Relaxed structures: P63/mmc Hf3Al3C5(0001) on F-43m ZnSe(110)

12 cells of Hf3Al3C5(0001) on 5 of ZnSe(110), with [1-210] along [1-11]; the film is strained by +0.4% and −1.6% in the plane and +0.4% along its normal. The learned potential PET-MAD placed the film on the substrate, for up to three pairs of terminations. DFT then relaxed up to 6 Å on each side of the interface, with the rest of the substrate held and the rest of the film rigid, and the same atoms of each slab alone.

The interface (36 Al, 60 C, 36 Hf, 50 Se and 50 Zn atoms), relaxed in r2SCAN+rVV10:
232
Lattice="-7.9828 5.6447 0 -3.9914 -11.2894 0 0 0 46.08" pbc="T T F"
Se -7.986 -6.933 6.775
Se -3.995 -6.933 6.775
Se -7.986 -1.288 6.775
Se -3.995 -1.288 6.775
Se -7.986 4.356 6.775
Zn -5.992 -8.054 7.407
Zn -9.983 -2.409 7.407
Zn -5.992 -2.409 7.407
Zn -2 -2.409 7.407
Zn -5.992 3.236 7.407
Zn -7.982 -5.657 8.843
Zn -3.991 -5.657 8.843
Zn -7.982 -0.012 8.843
Zn -3.991 -0.012 8.843
Zn -7.982 5.633 8.843
Se -9.979 -4.237 8.945
Se -5.988 -4.237 8.945
Se -1.996 -4.237 8.945
Se -5.988 1.408 8.945
Se -1.996 1.408 8.945
Zn -5.986 -8.457 10.943
Se -7.982 -7.038 10.899
Se -3.991 -7.038 10.899
Zn -9.977 -2.812 10.943
Zn -5.986 -2.812 10.943
Zn -1.994 -2.812 10.943
Se -7.982 -1.393 10.899
Se -3.991 -1.393 10.899
Zn -5.986 2.833 10.943
Se -7.982 4.252 10.899
Zn -7.983 -5.645 12.913
Zn -3.991 -5.645 12.913
Se -9.979 -4.234 12.913
Se -5.987 -4.234 12.913
Se -1.996 -4.234 12.913
Zn -7.983 0 12.913
Zn -3.991 0 12.913
Zn 0 0 12.913
Se -5.987 1.411 12.913
Se -1.996 1.411 12.913
Zn -5.987 -8.467 14.909
Se -7.983 -7.056 14.909
Se -3.991 -7.056 14.909
Zn -9.979 -2.822 14.909
Zn -5.987 -2.822 14.909
Zn -1.996 -2.822 14.909
Se -7.983 -1.411 14.909
Se -3.991 -1.411 14.909
Zn -5.987 2.822 14.909
Se -7.983 4.234 14.909
Zn -7.983 -5.645 16.904
Zn -3.991 -5.645 16.904
Se -9.979 -4.234 16.904
Se -5.987 -4.234 16.904
Se -1.996 -4.234 16.904
Zn -7.983 0 16.904
Zn -3.991 0 16.904
Zn 0 0 16.904
Se -5.987 1.411 16.904
Se -1.996 1.411 16.904
Zn -5.987 -8.467 18.9
Se -7.983 -7.056 18.9
Se -3.991 -7.056 18.9
Zn -9.979 -2.822 18.9
Zn -5.987 -2.822 18.9
Zn -1.996 -2.822 18.9
Se -7.983 -1.411 18.9
Se -3.991 -1.411 18.9
Zn -5.987 2.822 18.9
Se -7.983 4.234 18.9
Zn -3.958 -11.143 20.79
Zn -3.999 0.035 20.844
Se -6.011 1.363 20.826
Se -6.003 -9.85 20.942
Zn -4.02 -5.66 20.903
Zn -7.962 -5.626 20.866
Se -2.012 -4.271 20.883
Se -5.989 -4.215 20.919
Zn -8.001 -0.046 20.922
Se -9.921 -4.174 20.952
Se -7.959 4.184 22.64
Zn -5.899 2.832 22.716
Se -7.96 -7.058 22.818
Se -3.995 -7.135 22.83
Zn -2.067 -2.737 22.767
Se -4.05 -1.381 22.805
Zn -6.011 -8.546 23.048
Zn -5.981 -2.914 23
Zn -9.93 -2.751 22.988
Se -7.926 -1.334 23.002
Se -5.974 -4.639 24.842
Se -5.784 1.546 24.823
Zn -3.719 -5.971 24.938
Zn -8.194 -5.888 24.934
Se -2.183 -3.916 24.868
Zn -8.029 0.246 24.902
Zn -5.004 -0.835 24.953
Zn -7.763 4.118 24.97
Se -9.762 -3.852 25.182
Se -5.826 -9.637 25.282
Al -3.207 -6.707 27.234
Al -5.481 -1.565 27.222
Al -6.186 -8.189 27.286
Al -8.806 -6.288 27.256
Al -5.865 -4.809 27.266
Al -11.453 -4.327 27.253
Al -2.807 -3.428 27.252
Al -8.578 -2.992 27.27
Al -2.495 -0.035 27.316
Al -8.194 0.284 27.302
Al -5.219 1.764 27.261
Al -7.838 3.676 27.299
C -1.773 -1.813 28.032
C -8.067 -8.019 28.096
C -5.128 -6.575 28.067
C -10.701 -6.051 28.114
C -7.734 -4.663 28.124
C -4.702 -3.282 28.059
C -7.407 -1.444 28.083
C -4.389 0.067 28.081
C -7.081 1.912 28.115
C -5.362 -9.853 28.221
C -2.078 -5.145 28.153
C -10.417 -2.775 28.153
Hf -3.938 -4.978 29.539
Hf -6.614 -3.1 29.538
Hf -6.277 0.191 29.531
Hf -8.93 2.065 29.55
Hf -5.946 3.494 29.547
Hf -4.281 -8.27 29.553
Hf -6.947 -6.383 29.56
Hf -9.597 -4.511 29.562
Hf -3.619 -1.682 29.551
Hf -9.289 -1.215 29.556
Hf -0.606 -0.253 29.573
Hf -3.282 1.613 29.588
C -3.185 -6.701 30.841
C -8.831 -6.242 30.837
C -5.843 -4.827 30.833
C -2.85 -3.404 30.831
C -5.499 -1.536 30.816
C -2.513 -0.126 30.846
C -8.165 0.35 30.829
C -5.178 1.753 30.844
C -7.838 3.639 30.839
C -6.181 -8.115 30.851
C -11.49 -4.354 30.858
C -8.496 -2.947 30.85
Hf -5.39 -9.84 32.209
Hf -8.06 -7.96 32.199
Hf -5.065 -6.55 32.195
Hf -10.72 -6.077 32.205
Hf -2.071 -5.139 32.203
Hf -7.721 -4.659 32.2
Hf -4.729 -3.259 32.192
Hf -10.382 -2.788 32.196
Hf -1.74 -1.851 32.19
Hf -7.398 -1.374 32.193
Hf -4.401 0.038 32.196
Hf -7.056 1.915 32.194
C -4.283 -8.273 33.541
C -6.944 -6.391 33.541
C -3.951 -4.98 33.541
C -9.605 -4.509 33.541
C -6.612 -3.098 33.541
C -3.618 -1.687 33.541
C -9.273 -1.217 33.541
C -0.625 -0.276 33.541
C -6.279 0.194 33.541
C -3.285 1.606 33.541
C -8.94 2.076 33.541
C -5.946 3.487 33.541
Hf -6.173 -8.121 34.842
Hf -3.179 -6.71 34.842
Hf -8.834 -6.239 34.842
Hf -5.84 -4.828 34.842
Hf -11.495 -4.358 34.842
Hf -2.846 -3.417 34.842
Hf -8.501 -2.946 34.842
Hf -5.508 -1.535 34.842
Hf -2.514 -0.124 34.842
Hf -8.168 0.346 34.842
Hf -5.175 1.758 34.842
Hf -7.836 3.639 34.842
C -5.392 -9.839 36.229
C -8.053 -7.957 36.229
C -5.06 -6.546 36.229
C -10.714 -6.075 36.229
C -2.066 -5.135 36.229
C -7.721 -4.664 36.229
C -4.727 -3.253 36.229
C -10.382 -2.783 36.229
C -1.733 -1.842 36.229
C -7.388 -1.372 36.229
C -4.394 0.04 36.229
C -7.055 1.921 36.229
Al -4.284 -8.27 37.142
Al -6.945 -6.389 37.142
Al -3.951 -4.977 37.142
Al -9.606 -4.507 37.142
Al -6.612 -3.096 37.142
Al -3.619 -1.685 37.142
Al -9.273 -1.214 37.142
Al -0.625 -0.273 37.142
Al -6.279 0.197 37.142
Al -3.286 1.608 37.142
Al -8.94 2.079 37.142
Al -5.947 3.49 37.142
C -4.289 -8.278 39.102
C -6.95 -6.396 39.102
C -3.956 -4.985 39.102
C -9.611 -4.515 39.102
C -6.617 -3.103 39.102
C -3.623 -1.692 39.102
C -9.278 -1.222 39.102
C -0.63 -0.281 39.102
C -6.285 0.189 39.102
C -3.291 1.6 39.102
C -8.945 2.071 39.102
C -5.952 3.482 39.102
Al -5.387 -9.831 39.332
Al -8.048 -7.949 39.332
Al -5.055 -6.538 39.332
Al -10.709 -6.068 39.332
Al -2.061 -5.127 39.332
Al -7.716 -4.657 39.332
Al -4.722 -3.245 39.332
Al -10.377 -2.775 39.332
Al -1.729 -1.834 39.332
Al -7.383 -1.364 39.332
Al -4.39 0.047 39.332
Al -7.051 1.929 39.332

The strained slab of P63/mmc Hf3Al3C5(0001) alone (36 Al, 60 C and 36 Hf atoms), relaxed in r2SCAN+rVV10:
132
Lattice="-7.9828 5.6447 0 -3.9914 -11.2894 0 0 0 25.6" pbc="T T F"
Al -6.173 -8.126 6.808
Al -3.18 -6.714 6.807
Al -8.834 -6.245 6.808
Al -5.841 -4.834 6.808
Al -11.495 -4.363 6.808
Al -2.847 -3.423 6.807
Al -8.502 -2.952 6.808
Al -5.508 -1.541 6.808
Al -2.514 -0.13 6.808
Al -8.17 0.341 6.807
Al -5.176 1.752 6.808
Al -7.837 3.633 6.808
C -5.402 -9.857 7.443
C -8.063 -7.976 7.445
C -5.069 -6.564 7.445
C -10.724 -6.094 7.444
C -2.076 -5.153 7.448
C -7.73 -4.683 7.444
C -4.736 -3.272 7.442
C -10.391 -2.801 7.445
C -1.743 -1.861 7.444
C -7.398 -1.39 7.444
C -4.404 0.021 7.443
C -7.065 1.902 7.444
Hf -4.282 -8.271 9.052
Hf -6.943 -6.389 9.053
Hf -3.949 -4.979 9.052
Hf -9.604 -4.508 9.053
Hf -6.611 -3.097 9.053
Hf -3.616 -1.686 9.053
Hf -9.272 -1.215 9.052
Hf -0.623 -0.274 9.053
Hf -6.278 0.196 9.053
Hf -3.284 1.607 9.053
Hf -8.939 2.077 9.053
Hf -5.945 3.489 9.053
C -6.175 -8.123 10.267
C -3.181 -6.712 10.268
C -8.835 -6.242 10.267
C -5.842 -4.83 10.267
C -11.496 -4.36 10.267
C -2.848 -3.419 10.268
C -8.503 -2.949 10.267
C -5.509 -1.538 10.267
C -2.516 -0.127 10.267
C -8.17 0.344 10.267
C -5.177 1.755 10.267
C -7.838 3.637 10.267
Hf -5.399 -9.849 11.643
Hf -8.06 -7.967 11.643
Hf -5.067 -6.556 11.643
Hf -10.722 -6.085 11.643
Hf -2.073 -5.145 11.643
Hf -7.728 -4.674 11.643
Hf -4.734 -3.263 11.643
Hf -10.389 -2.793 11.643
Hf -1.741 -1.852 11.643
Hf -7.395 -1.382 11.643
Hf -4.402 0.03 11.643
Hf -7.063 1.911 11.643
C -4.29 -8.279 12.977
C -6.951 -6.398 12.977
C -3.958 -4.986 12.977
C -9.612 -4.516 12.977
C -6.619 -3.105 12.977
C -3.625 -1.694 12.977
C -9.28 -1.223 12.977
C -0.632 -0.282 12.977
C -6.286 0.188 12.977
C -3.293 1.599 12.977
C -8.947 2.07 12.977
C -5.954 3.481 12.977
Hf -6.18 -8.127 14.277
Hf -3.186 -6.716 14.277
Hf -8.841 -6.246 14.277
Hf -5.847 -4.834 14.277
Hf -11.502 -4.364 14.277
Hf -2.854 -3.423 14.277
Hf -8.508 -2.953 14.277
Hf -5.515 -1.542 14.277
Hf -2.521 -0.131 14.277
Hf -8.175 0.34 14.277
Hf -5.182 1.751 14.277
Hf -7.843 3.633 14.277
C -5.399 -9.845 15.664
C -8.06 -7.964 15.664
C -5.067 -6.552 15.664
C -10.721 -6.082 15.664
C -2.073 -5.141 15.664
C -7.728 -4.671 15.664
C -4.734 -3.26 15.664
C -10.389 -2.789 15.664
C -1.74 -1.848 15.664
C -7.395 -1.378 15.664
C -4.402 0.033 15.664
C -7.062 1.915 15.664
Al -4.291 -8.277 16.578
Al -6.952 -6.395 16.578
Al -3.958 -4.984 16.578
Al -9.613 -4.513 16.578
Al -6.619 -3.102 16.578
Al -3.626 -1.691 16.578
Al -9.28 -1.221 16.578
Al -0.632 -0.28 16.578
Al -6.287 0.191 16.578
Al -3.293 1.602 16.578
Al -8.947 2.072 16.578
Al -5.954 3.483 16.578
C -4.296 -8.284 18.537
C -6.957 -6.403 18.537
C -3.963 -4.992 18.537
C -9.618 -4.521 18.537
C -6.624 -3.11 18.537
C -3.631 -1.699 18.537
C -9.285 -1.228 18.537
C -0.637 -0.288 18.537
C -6.292 0.183 18.537
C -3.298 1.594 18.537
C -8.953 2.064 18.537
C -5.959 3.476 18.537
Al -5.394 -9.837 18.768
Al -8.056 -7.956 18.768
Al -5.062 -6.545 18.768
Al -10.716 -6.074 18.768
Al -2.068 -5.134 18.768
Al -7.723 -4.663 18.768
Al -4.729 -3.252 18.768
Al -10.384 -2.782 18.768
Al -1.736 -1.841 18.768
Al -7.39 -1.37 18.768
Al -4.397 0.041 18.768
Al -7.058 1.922 18.768

The interface (36 Al, 60 C, 36 Hf, 50 Se and 50 Zn atoms), relaxed in r2SCAN+rVV10:
232
Lattice="-7.9828 5.6447 0 -3.9914 -11.2894 0 0 0 46.08" pbc="T T F"
Se -7.986 -6.933 6.692
Se -3.995 -6.933 6.692
Se -7.986 -1.288 6.692
Se -3.995 -1.288 6.692
Se -7.986 4.356 6.692
Zn -5.992 -8.054 7.324
Zn -9.983 -2.409 7.324
Zn -5.992 -2.409 7.324
Zn -2 -2.409 7.324
Zn -5.992 3.236 7.324
Zn -7.982 -5.657 8.761
Zn -3.991 -5.657 8.761
Zn -7.982 -0.012 8.761
Zn -3.991 -0.012 8.761
Zn -7.982 5.633 8.761
Se -9.979 -4.237 8.862
Se -5.988 -4.237 8.862
Se -1.996 -4.237 8.862
Se -5.988 1.408 8.862
Se -1.996 1.408 8.862
Se -7.982 -7.038 10.817
Se -3.991 -7.038 10.817
Se -7.982 -1.393 10.817
Se -3.991 -1.393 10.817
Se -7.982 4.252 10.817
Zn -5.986 -8.457 10.86
Zn -9.977 -2.812 10.86
Zn -5.986 -2.812 10.86
Zn -1.994 -2.812 10.86
Zn -5.986 2.833 10.86
Zn -7.983 -5.645 12.83
Zn -3.991 -5.645 12.83
Se -9.979 -4.234 12.83
Se -5.987 -4.234 12.83
Se -1.996 -4.234 12.83
Zn -7.983 0 12.83
Zn -3.991 0 12.83
Zn 0 0 12.83
Se -5.987 1.411 12.83
Se -1.996 1.411 12.83
Zn -5.987 -8.467 14.826
Se -7.983 -7.056 14.826
Se -3.991 -7.056 14.826
Zn -9.979 -2.822 14.826
Zn -5.987 -2.822 14.826
Zn -1.996 -2.822 14.826
Se -7.983 -1.411 14.826
Se -3.991 -1.411 14.826
Zn -5.987 2.822 14.826
Se -7.983 4.234 14.826
Zn -7.983 -5.645 16.822
Zn -3.991 -5.645 16.822
Se -9.979 -4.234 16.822
Se -5.987 -4.234 16.822
Se -1.996 -4.234 16.822
Zn -7.983 0 16.822
Zn -3.991 0 16.822
Zn 0 0 16.822
Se -5.987 1.411 16.822
Se -1.996 1.411 16.822
Zn -5.987 -8.467 18.817
Se -7.983 -7.056 18.817
Se -3.991 -7.056 18.817
Zn -9.979 -2.822 18.817
Zn -5.987 -2.822 18.817
Zn -1.996 -2.822 18.817
Se -7.983 -1.411 18.817
Se -3.991 -1.411 18.817
Zn -5.987 2.822 18.817
Se -7.983 4.234 18.817
Se -5.985 1.357 20.749
Zn -3.994 -5.653 20.846
Zn -7.969 -5.586 20.754
Se -9.988 -4.217 20.813
Se -5.959 -4.194 20.821
Se -2.01 -4.239 20.804
Zn -8.001 -0.021 20.814
Se -1.99 1.373 20.76
Zn -7.971 5.625 20.793
Zn -3.985 -0.05 20.889
Zn -5.954 -8.442 22.667
Se -7.982 -7.087 22.681
Zn -5.953 2.772 22.708
Se -8.033 4.103 22.724
Zn -2.159 -2.855 22.817
Zn -10.016 -2.766 22.794
Zn -5.825 -2.766 22.821
Se -7.941 -1.457 22.813
Se -3.998 -7.015 22.906
Se -3.952 -1.251 23.051
Zn -4.066 -11 24.199
Zn -7.949 -5.332 24.276
Zn -7.977 0.371 24.366
Se -5.928 -9.641 24.748
Se -10.021 -4.255 24.736
Se -5.918 -4.243 24.735
Se -5.933 1.531 24.747
Se -2.12 -4.28 24.766
Zn -4.074 -5.93 25.186
Zn -3.883 0.213 25.27
Al -5.493 -8.176 27.202
Al -2.14 -3.427 27.244
C -4.38 -6.513 27.291
Al -5.234 -4.701 27.323
Al -10.751 -4.325 27.354
Al -1.755 -0.087 27.436
Al -2.417 -6.691 27.465
Al -8.152 -6.224 27.538
Al -7.816 -2.923 27.497
Al -4.833 -1.566 27.464
C -3.727 0.06 27.46
Al -4.553 1.862 27.451
Al -7.147 3.647 27.489
Al -7.468 0.386 27.556
C -4.66 -9.828 27.725
C -7.352 -7.954 27.684
C -10.05 -6.087 27.728
C -4.023 -3.263 27.706
C -1.07 -1.854 27.659
C -6.713 -1.368 27.707
C -7.087 -4.666 27.779
C -9.696 -2.775 27.765
C -9.359 0.516 27.766
C -6.403 1.932 27.842
Al -7.341 -7.949 29.644
Al -4.39 -6.523 29.567
Al -4.019 -3.257 29.643
Al -1.066 -1.851 29.632
Al -3.718 0.053 29.596
Al -4.681 -9.807 29.653
Al -10.046 -6.057 29.676
Al -7.043 -4.653 29.701
Al -9.7 -2.776 29.69
Al -6.705 -1.364 29.672
Al -9.372 0.54 29.69
Al -6.377 1.944 29.742
C -5.465 -8.077 30.517
C -2.522 -6.684 30.531
C -5.142 -4.825 30.528
C -4.807 -1.505 30.519
C -1.843 -0.102 30.507
C -4.467 1.765 30.537
C -8.148 -6.23 30.573
C -10.803 -4.338 30.592
C -2.159 -3.394 30.581
C -7.81 -2.924 30.588
C -7.481 0.359 30.594
C -7.162 3.666 30.588
Hf -2.938 -1.682 31.947
Hf -2.606 1.606 31.948
Hf -3.605 -8.262 31.955
Hf -6.261 -6.389 31.955
Hf -3.275 -4.977 31.957
Hf -8.928 -4.506 31.969
Hf -5.929 -3.093 31.956
Hf -8.59 -1.21 31.962
Hf -5.596 0.195 31.963
Hf -8.266 2.086 31.973
Hf -5.261 3.5 31.962
Hf -7.93 5.374 31.952
C -4.708 -9.828 33.251
C -7.369 -7.947 33.251
C -4.375 -6.536 33.251
C -10.03 -6.065 33.251
C -7.036 -4.654 33.251
C -4.043 -3.243 33.251
C -9.697 -2.773 33.251
C -1.049 -1.832 33.251
C -6.704 -1.361 33.251
C -3.71 0.05 33.251
C -9.365 0.52 33.251
C -6.371 1.931 33.251
Hf -5.482 -8.102 34.613
Hf -2.489 -6.691 34.613
Hf -8.143 -6.221 34.613
Hf -5.15 -4.81 34.613
Hf -10.804 -4.339 34.613
Hf -2.156 -3.399 34.613
Hf -7.811 -2.928 34.613
Hf -4.817 -1.517 34.613
Hf -1.824 -0.106 34.613
Hf -7.478 0.365 34.613
Hf -4.485 1.776 34.613
Hf -7.146 3.657 34.613
C -3.596 -8.259 35.979
C -6.257 -6.377 35.979
C -3.264 -4.966 35.979
C -8.918 -4.496 35.979
C -5.925 -3.084 35.979
C -2.931 -1.673 35.979
C -8.585 -1.203 35.979
C -5.592 0.208 35.979
C -2.598 1.62 35.979
C -8.253 2.09 35.979
C -5.259 3.501 35.979
C -7.92 5.383 35.979
Hf -4.7 -9.819 37.191
Hf -7.361 -7.938 37.191
Hf -4.368 -6.527 37.191
Hf -10.022 -6.056 37.191
Hf -7.029 -4.645 37.191
Hf -4.035 -3.234 37.191
Hf -9.69 -2.763 37.191
Hf -1.042 -1.823 37.191
Hf -6.696 -1.352 37.191
Hf -3.702 0.059 37.191
Hf -9.357 0.529 37.191
Hf -6.363 1.941 37.191
C -5.481 -8.107 38.832
C -2.488 -6.696 38.832
C -8.143 -6.225 38.832
C -5.149 -4.814 38.832
C -10.803 -4.344 38.832
C -2.155 -3.403 38.832
C -7.81 -2.933 38.832
C -4.816 -1.521 38.832
C -1.823 -0.11 38.832
C -7.477 0.36 38.832
C -4.484 1.771 38.832
C -7.145 3.653 38.832
Al -3.591 -8.256 39.414
Al -6.252 -6.374 39.414
Al -3.259 -4.963 39.414
Al -8.913 -4.492 39.414
Al -5.92 -3.081 39.414
Al -2.926 -1.67 39.414
Al -8.581 -1.2 39.414
Al -5.587 0.212 39.414
Al -2.594 1.623 39.414
Al -8.248 2.093 39.414
Al -5.255 3.504 39.414
Al -7.915 5.386 39.414

The strained slab of P63/mmc Hf3Al3C5(0001) alone (36 Al, 60 C and 36 Hf atoms), relaxed in r2SCAN+rVV10:
132
Lattice="-7.9828 5.6447 0 -3.9914 -11.2894 0 0 0 25.6" pbc="T T F"
Al -5.48 -8.089 6.832
Al -2.486 -6.678 6.832
Al -8.14 -6.207 6.832
Al -5.147 -4.796 6.832
Al -10.802 -4.326 6.832
Al -2.154 -3.385 6.832
Al -7.808 -2.915 6.832
Al -4.814 -1.503 6.831
Al -1.821 -0.093 6.832
Al -7.475 0.378 6.832
Al -4.482 1.789 6.832
Al -7.143 3.671 6.832
C -4.716 -9.828 7.054
C -7.377 -7.947 7.054
C -4.383 -6.535 7.054
C -10.037 -6.065 7.054
C -7.044 -4.653 7.054
C -4.051 -3.242 7.054
C -9.705 -2.772 7.054
C -1.057 -1.832 7.054
C -6.712 -1.361 7.054
C -3.718 0.051 7.054
C -9.372 0.521 7.054
C -6.379 1.932 7.054
Al -4.71 -9.821 9.019
Al -7.371 -7.939 9.019
Al -4.378 -6.528 9.019
Al -10.032 -6.058 9.019
Al -7.039 -4.646 9.019
Al -4.045 -3.235 9.019
Al -9.7 -2.765 9.019
Al -1.052 -1.824 9.019
Al -6.706 -1.354 9.019
Al -3.712 0.057 9.019
Al -9.367 0.528 9.019
Al -6.373 1.939 9.019
C -5.487 -8.096 9.918
C -2.493 -6.685 9.918
C -8.148 -6.215 9.918
C -5.154 -4.803 9.918
C -10.809 -4.333 9.918
C -2.16 -3.392 9.918
C -7.815 -2.922 9.918
C -4.821 -1.511 9.918
C -1.828 -0.099 9.918
C -7.482 0.371 9.918
C -4.489 1.782 9.918
C -7.15 3.664 9.918
Hf -3.606 -8.263 11.319
Hf -6.267 -6.381 11.319
Hf -3.274 -4.97 11.319
Hf -8.928 -4.5 11.319
Hf -5.934 -3.089 11.319
Hf -2.941 -1.677 11.319
Hf -8.595 -1.207 11.319
Hf -5.602 0.204 11.319
Hf -2.608 1.615 11.319
Hf -8.263 2.086 11.319
Hf -5.269 3.497 11.319
Hf -7.93 5.378 11.319
C -4.71 -9.824 12.613
C -7.371 -7.942 12.613
C -4.378 -6.531 12.613
C -10.032 -6.061 12.613
C -7.039 -4.65 12.613
C -4.045 -3.239 12.613
C -9.7 -2.768 12.613
C -1.052 -1.827 12.613
C -6.706 -1.357 12.613
C -3.712 0.054 12.613
C -9.367 0.525 12.613
C -6.373 1.936 12.613
Hf -5.485 -8.098 13.975
Hf -2.491 -6.687 13.975
Hf -8.146 -6.216 13.975
Hf -5.152 -4.805 13.975
Hf -10.807 -4.335 13.975
Hf -2.159 -3.394 13.975
Hf -7.813 -2.924 13.975
Hf -4.82 -1.513 13.975
Hf -1.826 -0.101 13.975
Hf -7.48 0.369 13.975
Hf -4.487 1.78 13.975
Hf -7.148 3.662 13.975
C -3.599 -8.254 15.341
C -6.26 -6.373 15.341
C -3.266 -4.961 15.341
C -8.921 -4.491 15.341
C -5.927 -3.08 15.341
C -2.933 -1.669 15.341
C -8.588 -1.198 15.341
C -5.594 0.213 15.341
C -2.601 1.624 15.341
C -8.255 2.094 15.341
C -5.262 3.506 15.341
C -7.923 5.387 15.341
Hf -4.703 -9.815 16.552
Hf -7.364 -7.933 16.552
Hf -4.37 -6.522 16.552
Hf -10.025 -6.052 16.552
Hf -7.031 -4.641 16.552
Hf -4.037 -3.229 16.552
Hf -9.692 -2.759 16.552
Hf -1.044 -1.818 16.552
Hf -6.698 -1.348 16.552
Hf -3.705 0.063 16.552
Hf -9.359 0.534 16.552
Hf -6.366 1.945 16.552
C -5.484 -8.103 18.194
C -2.49 -6.691 18.194
C -8.145 -6.221 18.194
C -5.151 -4.81 18.194
C -10.806 -4.339 18.194
C -2.158 -3.399 18.194
C -7.812 -2.928 18.194
C -4.819 -1.517 18.194
C -1.825 -0.106 18.194
C -7.48 0.365 18.194
C -4.486 1.776 18.194
C -7.147 3.657 18.194
Al -3.594 -8.251 18.776
Al -6.255 -6.37 18.776
Al -3.261 -4.958 18.776
Al -8.916 -4.488 18.776
Al -5.922 -3.077 18.776
Al -2.929 -1.666 18.776
Al -8.583 -1.195 18.776
Al -5.59 0.216 18.776
Al -2.596 1.627 18.776
Al -8.251 2.097 18.776
Al -5.257 3.509 18.776
Al -7.918 5.39 18.776
